Relaxed point defects in Mg2NbN3 (C2/c)

Each is one defect in a periodic cell, named by the atoms that it adds and removes. Nearby atoms may have rearranged, and its site needn't be the most stable one. Unless it was free, the lattice is the bulk crystal's, which may come from another functional.

One interstitial Nb atom (Mg24N36Nb13, charge +4, atomic moments summing to 0.8 μB), loosely relaxed in r2SCAN:
73
Lattice="9.4855 0 0.0043 4.7427 -9.2287 0.0021 -4.1576 0 -10.0842" pbc="T T T"
Mg 2.176 -8.41 -9.827
N 1.875 -6.494 -9.712
Mg 6.69 -5.673 -9.692
N 6.654 -3.449 -9.681
Mg 1.909 -2.599 -9.696
N 1.86 -0.44 -9.712
Nb 5.76 -1.306 -9.065
Nb -0.017 -0.569 -8.866
N 9.482 -8.759 -8.794
Nb -0.135 -6.695 -8.803
N 4.687 -5.661 -8.835
Nb 4.46 -3.781 -8.816
N -0.041 -2.501 -8.801
N 7.449 -6.692 -7.953
N -2.155 -0.476 -8.036
Mg 7.314 -8.78 -7.921
Mg 2.594 -5.761 -7.926
N 2.662 -3.622 -7.923
Mg 7.602 -2.755 -7.885
N 5.249 -2.483 -7.389
N 5.242 -8.852 -7.201
Mg 5.34 -6.718 -7.182
N 0.527 -5.77 -7.21
Mg 0.616 -3.665 -7.165
Mg 5.154 -0.282 -6.818
Nb 3.313 -8.7 -6.293
N 3.331 -6.805 -6.301
Nb 8.007 -5.674 -6.25
Nb 3.218 -2.495 -6.291
N 8.078 -3.739 -6.244
N 3.251 -0.554 -6.212
N 1.35 -2.645 -5.465
Mg 1.283 -6.664 -5.43
N 6.073 -5.738 -5.444
Mg 6.047 -3.573 -5.442
Mg 1.265 -0.469 -5.368
N 10.871 -8.744 -5.338
N 3.958 -3.482 -4.753
N 8.676 -6.626 -4.664
Mg 4.022 -5.678 -4.691
Mg 8.735 -2.591 -4.659
N -0.781 -0.433 -4.656
Mg 8.679 -8.713 -4.51
Nb 2.002 -3.675 -3.851
N 2.009 -5.564 -3.839
N 6.724 -2.472 -3.802
Nb 6.752 -0.545 -3.758
N 6.693 -8.644 -3.661
Nb 6.667 -6.701 -3.734
Mg 9.428 -5.668 -2.967
N 9.503 -3.565 -2.951
Mg 4.694 -8.721 -2.876
N 4.745 -6.568 -2.892
Mg 4.73 -2.574 -2.944
N 4.776 -0.438 -2.871
N 7.346 -5.682 -2.168
Mg 7.407 -3.554 -2.152
N 2.622 -2.673 -2.184
N 12.13 -8.753 -2.138
Mg 2.68 -6.616 -2.15
Mg 2.734 -0.529 -2.101
Nb 10.248 -2.691 -1.353
Nb 10.123 -8.618 -1.283
N 10.155 -6.697 -1.314
Nb 5.376 -5.551 -1.256
N 5.397 -3.632 -1.275
N 0.698 -0.705 -1.013
Mg 8.182 -6.561 -0.471
Mg 7.926 -0.483 -0.484
N 8.218 -8.735 -0.393
Mg 3.429 -3.557 -0.384
N 3.429 -5.684 -0.344
N 8.192 -2.609 -0.301

N in place of one Mg atom (Mg23N37Nb12, charge +1), loosely relaxed in r2SCAN:
72
Lattice="9.4855 0 0.0043 4.7427 -9.2287 0.0021 -4.1576 0 -10.0842" pbc="T T T"
N 1.321 -8.937 -10.005
N 6.619 -3.57 -9.762
N 1.886 -6.387 -9.662
Mg 6.704 -5.714 -9.661
Mg 1.889 -2.572 -9.679
N 1.914 -0.443 -9.697
N 9.714 -8.739 -9.218
Nb 0.059 -6.617 -8.885
N 4.687 -5.578 -8.79
Nb 4.62 -3.659 -8.81
N -0.094 -2.495 -8.848
Nb -0.221 -0.55 -8.815
Mg 7.235 -8.762 -7.941
N 7.534 -6.705 -7.948
Mg 2.669 -5.65 -7.874
N 2.703 -3.509 -7.933
Mg 7.398 -2.648 -7.948
N -1.989 -0.555 -7.805
N 5.279 -8.786 -7.191
N 0.581 -5.699 -7.188
Mg 0.601 -3.56 -7.176
N 5.311 -2.668 -7.21
Mg 5.455 -0.526 -7.197
Mg 5.347 -6.669 -7.14
N 3.385 -0.564 -6.382
Nb 3.351 -8.689 -6.252
N 3.347 -6.737 -6.258
Nb 8.098 -5.653 -6.308
N 8.084 -3.721 -6.3
Nb 3.345 -2.502 -6.313
N 10.851 -8.778 -5.418
Mg 1.34 -6.638 -5.403
N 6.127 -5.732 -5.413
Mg 6.076 -3.586 -5.433
N 1.375 -2.615 -5.422
Mg 1.3 -0.48 -5.423
Mg 8.786 -8.736 -4.673
N 3.975 -3.485 -4.665
Mg 8.755 -2.575 -4.662
N 8.727 -6.599 -4.648
Mg 4.037 -5.641 -4.638
N -0.745 -0.444 -4.642
Nb 6.765 -6.703 -3.776
N 2.008 -5.509 -3.757
Nb 2.025 -3.587 -3.788
N 6.764 -2.473 -3.795
Nb 6.723 -0.536 -3.769
N 6.723 -8.643 -3.742
Mg 4.68 -8.652 -2.952
N 4.781 -6.555 -2.883
Mg 9.479 -5.657 -2.871
Mg 4.729 -2.535 -2.932
N 4.792 -0.421 -2.911
N 9.529 -3.505 -2.839
N 12.168 -8.783 -2.163
Mg 2.697 -6.634 -2.109
N 7.388 -5.7 -2.133
Mg 7.437 -3.551 -2.145
N 2.595 -2.541 -2.139
Mg 2.735 -0.435 -2.091
Nb 5.452 -5.53 -1.284
N 5.398 -3.616 -1.302
Nb 10.132 -8.667 -1.216
N 10.183 -6.74 -1.238
Nb 10.153 -2.57 -1.215
N 0.609 -0.478 -1.005
Mg 7.939 -0.608 -0.465
N 8.268 -8.795 -0.398
Mg 3.395 -3.54 -0.42
N 8.179 -2.658 -0.381
Mg 8.072 -6.701 -0.329
N 3.464 -5.666 -0.347

N in place of one Mg atom (Mg23N37Nb12, charge +3), loosely relaxed in r2SCAN:
72
Lattice="9.4855 0 0.0043 4.7427 -9.2287 0.0021 -4.1576 0 -10.0842" pbc="T T T"
N 1.161 -8.513 -10.05
N 1.699 -7.27 -9.992
N 6.598 -3.59 -9.757
Mg 6.607 -5.693 -9.701
Mg 1.874 -2.556 -9.684
N 1.939 -0.449 -9.669
N 9.702 -8.742 -9.063
Nb -0.198 -6.65 -8.794
N 4.559 -5.607 -8.848
Nb 4.563 -3.649 -8.796
N -0.102 -2.497 -8.845
Nb -0.225 -0.555 -8.784
N 7.467 -6.709 -7.977
Mg 7.2 -8.812 -7.895
N 2.683 -3.517 -7.932
Mg 7.387 -2.643 -7.949
Mg 2.675 -5.655 -7.816
N -1.996 -0.547 -7.802
N 0.597 -5.704 -7.318
N 5.274 -8.785 -7.164
Mg 5.293 -6.678 -7.167
Mg 0.606 -3.539 -7.182
N 5.301 -2.695 -7.21
Mg 5.458 -0.54 -7.193
Nb 8.027 -5.595 -6.271
N 8.109 -3.7 -6.272
Nb 3.333 -2.495 -6.288
N 3.389 -0.567 -6.349
Nb 3.342 -8.692 -6.24
N 3.336 -6.732 -6.242
N 10.862 -8.78 -5.386
Mg 1.345 -6.631 -5.403
N 6.146 -5.712 -5.449
Mg 6.06 -3.532 -5.401
N 1.377 -2.619 -5.393
Mg 1.294 -0.476 -5.401
Mg 8.825 -8.743 -4.662
N 8.726 -6.536 -4.661
Mg 4.008 -5.583 -4.674
N 3.975 -3.446 -4.634
Mg 8.769 -2.563 -4.614
N -0.736 -0.431 -4.619
N 6.74 -8.593 -3.75
Nb 6.811 -6.688 -3.782
N 1.998 -5.473 -3.761
N 6.782 -2.473 -3.756
Nb 2.018 -3.55 -3.745
Nb 6.76 -0.537 -3.734
Mg 4.701 -8.626 -2.938
N 4.768 -6.474 -2.947
Mg 9.502 -5.625 -2.851
Mg 4.745 -2.522 -2.893
N 4.819 -0.409 -2.885
N 9.55 -3.485 -2.765
N 12.218 -8.772 -2.12
Mg 2.65 -6.628 -2.129
N 7.368 -5.735 -2.076
Mg 7.443 -3.552 -2.097
N 2.578 -2.459 -2.083
Mg 2.755 -0.367 -2.078
Nb 5.408 -5.621 -1.354
N 10.187 -6.749 -1.254
N 5.403 -3.698 -1.289
Nb 10.168 -8.688 -1.196
Nb 10.175 -2.522 -1.159
N 0.751 -0.178 -0.938
N 8.317 -8.814 -0.38
Mg 8.138 -6.777 -0.398
Mg 3.408 -3.544 -0.406
N 8.209 -2.591 -0.361
Mg 7.976 -0.563 -0.389
N 3.498 -5.667 -0.327

N in place of one Mg atom (Mg23N37Nb12, charge -1), loosely relaxed in r2SCAN:
72
Lattice="9.4855 0 0.0043 4.7427 -9.2287 0.0021 -4.1576 0 -10.0842" pbc="T T T"
N 1.839 -6.791 -9.733
Mg 6.639 -5.674 -9.73
N 6.623 -3.552 -9.677
Mg 1.956 -2.554 -9.694
N 2.019 -0.421 -9.696
N 9.657 -8.546 -8.972
N 4.611 -5.591 -8.861
Nb 4.676 -3.651 -8.855
N -0.047 -2.512 -8.856
N 1.452 -7.794 -8.769
Nb -0.156 -6.538 -8.778
Nb -0.205 -0.573 -8.794
Mg 7.304 -8.701 -7.941
N 7.41 -6.575 -7.926
Mg 2.631 -5.676 -7.934
N 2.697 -3.521 -7.93
Mg 7.387 -2.67 -7.945
N -1.929 -0.645 -7.763
Mg 5.444 -0.495 -7.25
N 5.293 -8.751 -7.206
Mg 5.322 -6.633 -7.172
N 0.517 -5.601 -7.162
Mg 0.612 -3.514 -7.158
N 5.298 -2.647 -7.194
N 3.354 -0.564 -6.368
Nb 3.333 -8.686 -6.27
N 3.331 -6.717 -6.292
Nb 3.354 -2.508 -6.334
Nb 8.047 -5.572 -6.249
N 8.06 -3.656 -6.246
Mg 1.31 -0.476 -5.457
N 10.834 -8.771 -5.431
Mg 1.317 -6.632 -5.45
N 6.098 -5.693 -5.406
Mg 6.043 -3.537 -5.409
N 1.369 -2.598 -5.423
Mg 8.774 -8.741 -4.669
Mg 4.017 -5.642 -4.665
N 3.975 -3.501 -4.677
N -0.761 -0.432 -4.677
N 8.712 -6.578 -4.648
Mg 8.766 -2.554 -4.626
N 6.753 -8.622 -3.791
Nb 6.748 -6.704 -3.766
N 2 -5.555 -3.796
Nb 2.002 -3.625 -3.806
N 6.754 -2.48 -3.753
Nb 6.706 -0.542 -3.774
Mg 4.702 -8.731 -2.949
N 4.75 -6.577 -2.904
Mg 9.468 -5.677 -2.893
N 9.507 -3.562 -2.925
Mg 4.716 -2.598 -2.897
N 4.782 -0.466 -2.908
N 12.14 -8.786 -2.187
N 2.645 -2.672 -2.157
Mg 2.661 -6.657 -2.148
N 7.369 -5.765 -2.106
Mg 7.419 -3.613 -2.121
Mg 2.639 -0.495 -2.075
N 0.609 -0.705 -1.45
N 10.148 -6.788 -1.265
N 5.427 -3.723 -1.251
Nb 10.136 -2.558 -1.297
Nb 10.173 -8.724 -1.212
Nb 5.355 -5.658 -1.245
N 8.276 -8.867 -0.396
Mg 8.104 -6.781 -0.385
N 3.377 -5.683 -0.42
Mg 3.379 -3.57 -0.401
N 8.184 -2.666 -0.38
Mg 8.242 -0.469 -0.44

N in place of one Mg atom (Mg23N37Nb12, charge -3), loosely relaxed in r2SCAN:
72
Lattice="9.4855 0 0.0043 4.7427 -9.2287 0.0021 -4.1576 0 -10.0842" pbc="T T T"
N 2.019 -6.028 -9.702
Mg 6.724 -5.674 -9.674
N 6.643 -3.521 -9.678
Mg 1.943 -2.592 -9.697
N 1.902 -0.453 -9.713
N 1.002 -8.315 -9.265
Nb 0.032 -6.716 -8.87
N 4.708 -5.547 -8.782
Nb 4.709 -3.635 -8.828
N -0.06 -2.502 -8.843
Nb -0.182 -0.555 -8.817
N 9.231 -8.768 -8.737
Mg 7.341 -8.721 -7.948
N 7.422 -6.595 -7.91
Mg 2.669 -5.594 -7.865
N 2.716 -3.456 -7.91
Mg 7.414 -2.651 -7.934
N -1.936 -0.599 -7.762
N 5.313 -8.774 -7.193
N 0.609 -5.687 -7.156
Mg 0.63 -3.565 -7.172
N 5.324 -2.638 -7.159
Mg 5.453 -0.514 -7.192
Mg 5.381 -6.643 -7.145
Nb 3.376 -8.69 -6.266
N 3.363 -6.732 -6.28
Nb 8.135 -5.646 -6.323
N 8.092 -3.697 -6.29
Nb 3.374 -2.507 -6.296
N 3.323 -0.589 -6.283
N 10.854 -8.781 -5.413
Mg 1.332 -6.658 -5.435
N 6.11 -5.702 -5.406
Mg 6.085 -3.597 -5.428
N 1.361 -2.633 -5.419
Mg 1.326 -0.501 -5.42
N 8.741 -6.629 -4.676
N 3.985 -3.528 -4.655
Mg 8.77 -2.58 -4.664
N -0.749 -0.455 -4.663
Mg 8.753 -8.73 -4.632
Mg 4.041 -5.662 -4.643
N 6.765 -8.647 -3.768
Nb 6.696 -6.697 -3.763
N 2.012 -5.575 -3.783
Nb 1.997 -3.644 -3.804
N 6.756 -2.473 -3.798
Nb 6.716 -0.541 -3.767
Mg 4.709 -8.723 -2.95
N 9.503 -3.574 -2.95
N 4.775 -6.63 -2.932
Mg 9.45 -5.698 -2.915
Mg 4.69 -2.551 -2.933
N 4.785 -0.447 -2.897
N 12.129 -8.784 -2.161
N 7.399 -5.7 -2.195
Mg 7.416 -3.581 -2.156
N 2.624 -2.658 -2.165
Mg 2.709 -6.656 -2.129
Mg 2.595 -0.474 -2.046
N 0.551 -0.738 -1.477
N 5.395 -3.573 -1.317
Nb 10.113 -2.573 -1.31
Nb 10.128 -8.685 -1.207
N 10.158 -6.744 -1.237
Nb 5.381 -5.51 -1.227
N 8.226 -8.792 -0.384
N 3.432 -5.674 -0.411
Mg 3.368 -3.542 -0.405
N 8.172 -2.69 -0.383
Mg 8.177 -0.521 -0.434
Mg 8.043 -6.655 -0.345

N in place of one Mg atom (Mg23N37Nb12, charge +2, atomic moments summing to 0.7 μB), loosely relaxed in r2SCAN:
72
Lattice="9.4855 0 0.0043 4.7427 -9.2287 0.0021 -4.1576 0 -10.0842" pbc="T T T"
N 1.154 -9.008 -9.99
N 6.624 -3.612 -9.783
N 1.892 -6.433 -9.667
Mg 1.876 -2.555 -9.678
N 1.904 -0.428 -9.694
Mg 6.709 -5.734 -9.647
N 9.67 -8.808 -9.164
Nb 0.057 -6.6 -8.869
N -0.104 -2.484 -8.852
N 4.689 -5.571 -8.784
Nb 4.612 -3.654 -8.806
Nb -0.242 -0.547 -8.811
N 2.709 -3.5 -7.953
Mg 7.4 -2.655 -7.951
Mg 7.216 -8.77 -7.921
N 7.545 -6.726 -7.946
Mg 2.674 -5.651 -7.884
N -2.015 -0.547 -7.822
N 5.27 -8.79 -7.193
N 0.582 -5.669 -7.214
Mg 0.595 -3.546 -7.182
N 5.312 -2.687 -7.21
Mg 5.337 -6.672 -7.14
Mg 5.458 -0.559 -7.143
N 3.386 -0.58 -6.376
Nb 3.343 -8.686 -6.26
N 3.34 -6.736 -6.261
Nb 8.08 -5.651 -6.308
N 8.086 -3.72 -6.303
Nb 3.333 -2.509 -6.307
N 10.854 -8.778 -5.408
Mg 1.343 -6.631 -5.414
N 6.13 -5.73 -5.42
Mg 6.08 -3.584 -5.426
N 1.378 -2.629 -5.419
Mg 1.291 -0.485 -5.415
Mg 8.797 -8.732 -4.679
N 8.73 -6.596 -4.661
N 3.977 -3.478 -4.653
Mg 8.758 -2.587 -4.66
N -0.747 -0.448 -4.651
Mg 4.04 -5.64 -4.645
Nb 6.776 -6.691 -3.776
N 2.017 -5.509 -3.767
Nb 2.046 -3.591 -3.794
N 6.772 -2.472 -3.791
Nb 6.738 -0.538 -3.763
N 6.718 -8.631 -3.743
Mg 4.672 -8.619 -3
N 4.786 -6.539 -2.885
Mg 9.49 -5.678 -2.882
Mg 4.746 -2.524 -2.924
N 4.804 -0.408 -2.91
N 9.541 -3.558 -2.831
N 12.199 -8.777 -2.157
Mg 2.704 -6.622 -2.107
N 7.395 -5.696 -2.131
Mg 7.443 -3.546 -2.144
N 2.579 -2.507 -2.129
Mg 2.774 -0.417 -2.123
Nb 5.472 -5.535 -1.286
N 5.408 -3.614 -1.294
Nb 10.122 -8.653 -1.215
N 10.196 -6.732 -1.239
Nb 10.164 -2.624 -1.231
N 0.668 -0.41 -0.982
Mg 7.888 -0.606 -0.479
N 8.261 -8.783 -0.404
Mg 3.411 -3.531 -0.421
N 8.224 -2.605 -0.398
Mg 8.083 -6.688 -0.331
N 3.48 -5.653 -0.323

N in place of one Mg atom (Mg23N37Nb12, charge -2, atomic moments summing to 0.7 μB), loosely relaxed in r2SCAN:
72
Lattice="9.4855 0 0.0043 4.7427 -9.2287 0.0021 -4.1576 0 -10.0842" pbc="T T T"
N 1.982 -6.093 -9.717
Mg 6.715 -5.682 -9.675
N 6.648 -3.534 -9.678
Mg 1.941 -2.582 -9.69
N 1.918 -0.442 -9.708
N 1.009 -8.394 -9.194
Nb 0.038 -6.667 -8.859
N 9.258 -8.765 -8.755
N 4.698 -5.556 -8.796
Nb 4.711 -3.639 -8.838
N -0.064 -2.496 -8.844
Nb -0.188 -0.553 -8.815
Mg 7.333 -8.723 -7.943
N 7.442 -6.603 -7.918
Mg 2.685 -5.593 -7.889
N 2.714 -3.469 -7.916
Mg 7.412 -2.648 -7.937
N -1.939 -0.591 -7.751
N 5.313 -8.772 -7.191
Mg 5.371 -6.649 -7.159
N 0.595 -5.707 -7.185
Mg 0.626 -3.566 -7.177
N 5.323 -2.65 -7.165
Mg 5.452 -0.55 -7.142
Nb 3.382 -8.688 -6.253
N 3.352 -6.728 -6.291
Nb 8.091 -5.634 -6.304
N 8.098 -3.697 -6.291
Nb 3.362 -2.512 -6.301
N 3.345 -0.586 -6.292
N 10.853 -8.773 -5.407
Mg 1.326 -6.653 -5.436
N 6.112 -5.706 -5.421
Mg 6.074 -3.586 -5.426
N 1.368 -2.631 -5.428
Mg 1.328 -0.496 -5.421
N 8.734 -6.613 -4.675
Mg 4.033 -5.658 -4.654
N 3.982 -3.523 -4.661
Mg 8.77 -2.572 -4.664
N -0.744 -0.45 -4.652
Mg 8.76 -8.725 -4.631
N 6.765 -8.641 -3.765
Nb 6.703 -6.704 -3.765
N 2.009 -5.567 -3.787
Nb 1.996 -3.639 -3.804
N 6.754 -2.468 -3.8
Nb 6.719 -0.535 -3.766
Mg 4.706 -8.719 -2.938
N 4.777 -6.61 -2.933
Mg 9.455 -5.686 -2.912
N 9.51 -3.558 -2.945
Mg 4.692 -2.543 -2.937
N 4.784 -0.439 -2.894
N 12.131 -8.781 -2.157
N 7.393 -5.693 -2.192
Mg 7.431 -3.565 -2.164
N 2.624 -2.654 -2.161
Mg 2.703 -6.656 -2.134
Mg 2.601 -0.47 -2.042
N 0.551 -0.722 -1.449
Nb 5.41 -5.489 -1.261
N 5.398 -3.567 -1.313
Nb 10.128 -2.565 -1.3
Nb 10.127 -8.682 -1.207
N 10.162 -6.742 -1.243
Mg 8.138 -0.561 -0.457
N 8.231 -8.791 -0.379
Mg 8.046 -6.662 -0.353
N 3.452 -5.7 -0.396
Mg 3.371 -3.547 -0.399
N 8.171 -2.694 -0.385

N in place of one Nb atom (Mg24N37Nb11, charge +2, atomic moments summing to 1.5 μB), loosely relaxed in r2SCAN:
72
Lattice="9.4855 0 0.0043 4.7427 -9.2287 0.0021 -4.1576 0 -10.0842" pbc="T T T"
N -0.459 -6.041 -9.9
N 2.214 -6.582 -9.803
Mg 2.048 -8.612 -9.736
N 6.674 -3.579 -9.713
Mg 1.965 -2.556 -9.672
N 1.957 -0.393 -9.666
Mg 6.7 -5.702 -9.601
N 9.406 -8.039 -8.817
N -0.074 -6.735 -8.817
N 4.665 -5.556 -8.822
Nb 4.665 -3.622 -8.819
N -0.078 -2.425 -8.821
Nb -0.077 -0.514 -8.818
Mg 2.629 -5.702 -8.041
Mg 7.362 -2.558 -7.968
N -2.119 -0.398 -7.983
Mg 7.282 -8.611 -7.907
N 2.655 -3.579 -7.928
N 7.116 -6.582 -7.84
N 0.314 -6.043 -7.733
N 5.225 -8.779 -7.158
Mg 0.577 -3.514 -7.227
N 5.282 -2.604 -7.211
Mg 5.188 -6.635 -7.122
Mg 5.334 -0.445 -7.147
N 8.097 -3.722 -6.368
N 3.316 -0.57 -6.382
Nb 3.28 -8.684 -6.314
N 3.213 -6.726 -6.299
Nb 7.906 -5.651 -6.343
Nb 3.291 -2.521 -6.321
N 10.825 -8.828 -5.401
Mg 1.288 -6.731 -5.374
N 6.049 -5.699 -5.377
Mg 6.014 -3.544 -5.435
N 1.35 -2.639 -5.437
Mg 1.269 -0.491 -5.439
Mg 8.752 -8.775 -4.66
N 8.704 -6.602 -4.742
N 3.948 -3.483 -4.679
Mg 8.758 -2.617 -4.675
N -0.797 -0.454 -4.685
Mg 3.989 -5.641 -4.631
N 6.743 -8.639 -3.782
Nb 6.742 -6.714 -3.776
N 2 -5.548 -3.787
Nb 1.999 -3.61 -3.78
N 6.743 -2.519 -3.78
Nb 6.741 -0.591 -3.772
Mg 4.731 -8.777 -2.899
Mg 9.496 -5.641 -2.928
N 9.537 -3.485 -2.877
Mg 4.724 -2.621 -2.88
N 4.79 -0.461 -2.88
N 4.777 -6.606 -2.815
N 12.147 -8.821 -2.151
Mg 2.705 -6.729 -2.198
N 7.435 -5.694 -2.177
Mg 7.469 -3.54 -2.122
N 2.645 -2.636 -2.124
Mg 2.726 -0.489 -2.123
Nb 10.204 -8.687 -1.254
N 10.271 -6.727 -1.257
Nb 5.577 -5.654 -1.218
N 5.382 -3.725 -1.182
Nb 10.191 -2.52 -1.235
N 0.679 -0.568 -1.179
N 8.265 -8.783 -0.398
Mg 8.299 -6.636 -0.435
Mg 8.149 -0.443 -0.409
Mg 3.421 -3.507 -0.332
N 8.2 -2.606 -0.345

N in place of one Nb atom (Mg24N37Nb11, charge -2), loosely relaxed in r2SCAN:
72
Lattice="9.4855 0 0.0043 4.7427 -9.2287 0.0021 -4.1576 0 -10.0842" pbc="T T T"
Mg 2.069 -8.613 -9.768
N 2.058 -6.593 -9.828
N 6.644 -3.495 -9.702
Mg 1.95 -2.59 -9.691
N 1.943 -0.404 -9.666
Mg 6.872 -5.707 -9.65
N 9.371 -8.546 -8.814
N 9.253 -7.385 -8.756
N 4.705 -5.56 -8.821
Nb 4.671 -3.667 -8.817
N -0.079 -2.447 -8.82
Nb -0.085 -0.544 -8.827
Mg 2.455 -5.713 -8.008
N -2.11 -0.396 -7.985
Mg 7.237 -8.674 -7.866
N 2.697 -3.51 -7.935
Mg 7.381 -2.586 -7.945
N 7.343 -6.651 -7.84
N 5.256 -8.814 -7.158
Mg 0.595 -3.545 -7.152
N 5.301 -2.653 -7.178
Mg 5.348 -6.589 -7.111
Mg 5.408 -0.582 -7.066
N 0.605 -5.604 -7.033
Nb 8.266 -5.639 -6.404
N 3.368 -0.574 -6.363
Nb 3.32 -8.66 -6.299
N 3.317 -6.753 -6.293
N 8.058 -3.646 -6.316
Nb 3.328 -2.527 -6.311
N 10.848 -8.801 -5.417
Mg 1.304 -6.638 -5.405
N 6.033 -5.678 -5.35
Mg 6.103 -3.616 -5.443
N 1.372 -2.591 -5.415
Mg 1.297 -0.475 -5.393
N 8.731 -6.638 -4.689
N 3.957 -3.478 -4.656
Mg 8.755 -2.586 -4.669
N -0.78 -0.423 -4.657
Mg 8.732 -8.71 -4.648
Mg 4.031 -5.648 -4.617
N 6.75 -8.642 -3.777
Nb 6.728 -6.64 -3.776
N 2.004 -5.528 -3.788
Nb 1.998 -3.599 -3.775
N 6.747 -2.475 -3.776
Nb 6.74 -0.558 -3.778
Mg 9.453 -5.648 -2.96
Mg 4.751 -8.71 -2.907
N 4.766 -6.638 -2.881
N 9.538 -3.475 -2.895
Mg 4.733 -2.589 -2.88
N 4.786 -0.427 -2.905
Mg 2.701 -6.633 -2.163
N 7.461 -5.66 -2.247
Mg 2.702 -0.47 -2.16
N 12.122 -8.799 -2.14
Mg 7.388 -3.61 -2.11
N 2.629 -2.581 -2.142
Nb 10.158 -8.657 -1.259
N 10.162 -6.749 -1.279
N 5.43 -3.646 -1.23
Nb 10.162 -2.514 -1.235
N 0.626 -0.559 -1.185
Nb 5.236 -5.641 -1.133
Mg 8.151 -6.56 -0.462
N 3.39 -5.6 -0.542
Mg 8.07 -0.583 -0.493
N 8.225 -8.811 -0.404
Mg 3.406 -3.549 -0.407
N 8.19 -2.656 -0.374

N in place of one Nb atom (Mg24N37Nb11, charge +1, atomic moments summing to 0.7 μB), loosely relaxed in r2SCAN:
72
Lattice="9.4855 0 0.0043 4.7427 -9.2287 0.0021 -4.1576 0 -10.0842" pbc="T T T"
N -0.482 -6.03 -9.89
N 2.227 -6.593 -9.849
Mg 2.042 -8.596 -9.743
N 6.682 -3.57 -9.711
Mg 1.968 -2.553 -9.676
N 1.962 -0.386 -9.663
Mg 6.703 -5.709 -9.557
N 9.406 -8.027 -8.815
N -0.073 -6.72 -8.816
N 4.667 -5.523 -8.82
Nb 4.664 -3.623 -8.822
N -0.077 -2.417 -8.821
Nb -0.08 -0.51 -8.819
Mg 2.627 -5.709 -8.083
Mg 7.359 -2.555 -7.963
N -2.122 -0.39 -7.988
Mg 7.287 -8.594 -7.903
N 2.65 -3.569 -7.929
N 7.106 -6.594 -7.79
N 0.337 -6.031 -7.744
N 5.218 -8.779 -7.156
Mg 0.568 -3.527 -7.23
N 5.28 -2.604 -7.198
Mg 5.2 -6.604 -7.112
Mg 5.334 -0.445 -7.146
Nb 7.894 -5.674 -6.363
N 8.087 -3.721 -6.384
N 3.313 -0.572 -6.387
Nb 3.284 -8.679 -6.315
N 3.207 -6.723 -6.308
Nb 3.296 -2.523 -6.324
N 10.823 -8.828 -5.404
Mg 1.276 -6.728 -5.389
Mg 6.021 -3.554 -5.432
N 1.347 -2.645 -5.437
Mg 1.269 -0.494 -5.436
N 6.03 -5.685 -5.338
N 8.706 -6.627 -4.753
Mg 8.741 -8.775 -4.658
N 3.947 -3.483 -4.672
Mg 8.754 -2.627 -4.686
N -0.798 -0.456 -4.687
Mg 3.995 -5.65 -4.616
N 6.744 -8.658 -3.781
Nb 6.742 -6.712 -3.772
N 2 -5.557 -3.786
Nb 1.999 -3.615 -3.783
N 6.744 -2.517 -3.78
Nb 6.738 -0.59 -3.775
Mg 4.74 -8.777 -2.903
Mg 9.49 -5.65 -2.943
N 9.54 -3.484 -2.881
Mg 4.728 -2.631 -2.868
N 4.794 -0.462 -2.878
N 4.777 -6.631 -2.803
N 12.145 -8.824 -2.153
Mg 2.717 -6.729 -2.185
N 7.456 -5.679 -2.215
Mg 7.464 -3.552 -2.126
N 2.647 -2.642 -2.127
Mg 2.726 -0.494 -2.127
Nb 10.198 -8.68 -1.248
N 10.277 -6.723 -1.246
Nb 5.59 -5.679 -1.195
N 5.393 -3.725 -1.167
Nb 10.185 -2.523 -1.228
N 0.679 -0.571 -1.177
N 8.268 -8.784 -0.403
Mg 8.287 -6.603 -0.443
N 8.2 -2.603 -0.359
Mg 8.148 -0.443 -0.412
Mg 3.43 -3.519 -0.331

N in place of one Nb atom (Mg24N37Nb11, charge -1, atomic moments summing to 0.7 μB), loosely relaxed in r2SCAN:
72
Lattice="9.4855 0 0.0043 4.7427 -9.2287 0.0021 -4.1576 0 -10.0842" pbc="T T T"
Mg 2.059 -8.644 -9.762
N 1.981 -6.572 -9.799
Mg 6.841 -5.695 -9.661
N 6.641 -3.506 -9.708
Mg 1.951 -2.581 -9.69
N 1.943 -0.404 -9.672
N 9.392 -8.569 -8.78
N 4.669 -5.565 -8.819
Nb 4.666 -3.657 -8.827
N -0.076 -2.441 -8.824
Nb -0.088 -0.533 -8.828
N 9.262 -7.412 -8.723
Mg 2.496 -5.681 -7.967
N -2.104 -0.399 -7.981
Mg 7.245 -8.683 -7.87
N 7.359 -6.645 -7.872
N 2.699 -3.505 -7.936
Mg 7.379 -2.589 -7.949
N 5.261 -8.81 -7.163
Mg 0.599 -3.544 -7.166
N 5.3 -2.663 -7.184
Mg 5.344 -6.599 -7.12
Mg 5.414 -0.597 -7.054
N 0.613 -5.62 -7.039
Nb 8.265 -5.641 -6.413
N 3.369 -0.572 -6.356
Nb 3.32 -8.66 -6.294
N 3.322 -6.753 -6.286
N 8.065 -3.663 -6.328
Nb 3.325 -2.525 -6.303
N 10.849 -8.799 -5.416
Mg 1.307 -6.642 -5.391
N 6.046 -5.7 -5.361
Mg 6.1 -3.625 -5.449
N 1.369 -2.599 -5.419
Mg 1.296 -0.481 -5.398
N 8.727 -6.625 -4.667
N 3.958 -3.488 -4.658
Mg 8.756 -2.593 -4.676
N -0.778 -0.429 -4.66
Mg 8.742 -8.713 -4.645
Mg 4.032 -5.648 -4.626
N 6.744 -8.635 -3.785
Nb 6.743 -6.654 -3.791
N 2.005 -5.524 -3.776
Nb 2 -3.597 -3.778
N 6.745 -2.478 -3.789
Nb 6.748 -0.559 -3.784
Mg 4.746 -8.711 -2.911
N 4.757 -6.623 -2.892
Mg 9.455 -5.645 -2.933
N 9.531 -3.48 -2.889
Mg 4.726 -2.575 -2.901
N 4.786 -0.426 -2.898
Mg 2.697 -6.656 -2.172
N 7.426 -5.678 -2.19
Mg 2.7 -0.461 -2.156
N 12.123 -8.795 -2.141
Mg 7.401 -3.598 -2.122
N 2.625 -2.582 -2.141
Nb 10.166 -8.661 -1.258
N 10.17 -6.75 -1.27
N 5.422 -3.628 -1.252
Nb 5.255 -5.601 -1.2
Nb 10.161 -2.511 -1.237
N 0.624 -0.554 -1.189
N 3.402 -5.592 -0.539
Mg 8.072 -0.582 -0.495
N 8.21 -8.774 -0.397
Mg 8.182 -6.579 -0.444
Mg 3.408 -3.52 -0.396
N 8.183 -2.655 -0.376
